Relaxed crystal structures

Fe2GeO5 (C2/c), relaxed in r2SCAN+U:
{"group": "C2/c", "cell": {"a": 10.119, "b": 4.953, "c": 6.926, "beta": 111.54}, "sites": [["Fe", "8f", 0.1374, 0.5053, 0.2368], ["Ge", "4a", 0, 0, 0], ["O", "8f", 0.0816, 0.3259, 0.956], ["O", "8f", 0.1794, 0.851, 0.1446], ["O", "4e", 0, 0.1794, 0.25]]}

Fe2GeO5 (Cc), relaxed in r2SCAN+U:
{"group": "Cc", "cell": {"a": 9.876, "b": 5.051, "c": 6.966, "beta": 110.63}, "sites": [["Fe", "4a", 0, 0.0048, 0], ["Fe", "4a", 0.1394, 0.5029, 0.2141], ["Ge", "4a", 0.8725, 0.4999, 0.2752], ["O", "4a", 0.9912, 0.2096, 0.2478], ["O", "4a", 0.0748, 0.6523, 0.4303], ["O", "4a", 0.9073, 0.654, 0.042], ["O", "4a", 0.196, 0.8553, 0.1525], ["O", "4a", 0.8142, 0.8242, 0.3369]]}

ZnFeO2 (Pna21), relaxed in PBE+U:
{"group": "Pna2_1", "cell": {"a": 5.854, "b": 6.532, "c": 5.295}, "sites": [["Fe", "4a", 0.0892, 0.1158, 0], ["Zn", "4a", 0.0747, 0.6259, 0.0083], ["O", "4a", 0.1013, 0.1279, 0.3926], ["O", "4a", 0.0839, 0.6262, 0.3883]]}
